Relaxed crystal structures

La4NiTe4 (P-43m), relaxed in r2SCAN:
{"group": "P-43m", "cell": {"a": 6.551}, "sites": [["Ni", "1a", 0, 0, 0], ["La", "4e", 0.2485, 0.2485, 0.2485], ["Te", "4e", 0.7478, 0.7478, 0.7478]]}

La4PdTe4 (P-43m), no spin, relaxed in r2SCAN:
{"group": "P-43m", "cell": {"a": 6.614}, "sites": [["Pd", "1a", 0, 0, 0], ["La", "4e", 0.2557, 0.2557, 0.2557], ["Te", "4e", 0.7464, 0.7464, 0.7464]]}

LaY3NiTe4 (R3m), relaxed in r2SCAN:
{"group": "R3m", "cell": {"a": 8.912, "c": 10.914}, "sites": [["Ni", "3a", 0, 0, 0], ["La", "3a", 0, 0, 0.2705], ["Y", "9b", 0.8271, 0.1729, 0.919], ["Te", "3a", 0, 0, 0.7599], ["Te", "9b", 0.1611, 0.8389, 0.0896]]}

La2Ag2NiO4 (P4/mmm), relaxed in r2SCAN:
{"group": "P4/mmm", "cell": {"a": 3.747, "c": 9.926}, "sites": [["Ni", "1a", 0, 0, 0], ["O", "2f", 0, 0.5, 0], ["O", "2g", 0, 0, 0.2104], ["La", "2h", 0.5, 0.5, 0.181], ["Ag", "2e", 0, 0.5, 0.5]]}

La2NiCu3Si4 (P-4m2), relaxed in r2SCAN:
{"group": "P-4m2", "cell": {"a": 4.146, "c": 9.783}, "sites": [["Ni", "1a", 0, 0, 0], ["Cu", "1b", 0.5, 0.5, 0], ["Cu", "1c", 0.5, 0.5, 0.5], ["Cu", "1d", 0, 0, 0.5], ["La", "2g", 0, 0.5, 0.2484], ["Si", "2g", 0, 0.5, 0.6282], ["Si", "2g", 0, 0.5, 0.8809]]}

LaYNi4As4 (P4/mmm), relaxed in r2SCAN:
{"group": "P4/mmm", "cell": {"a": 4.048, "c": 10.187}, "sites": [["La", "1a", 0, 0, 0], ["Y", "1d", 0.5, 0.5, 0.5], ["Ni", "4i", 0, 0.5, 0.2636], ["As", "2g", 0, 0, 0.3745], ["As", "2h", 0.5, 0.5, 0.1438]]}
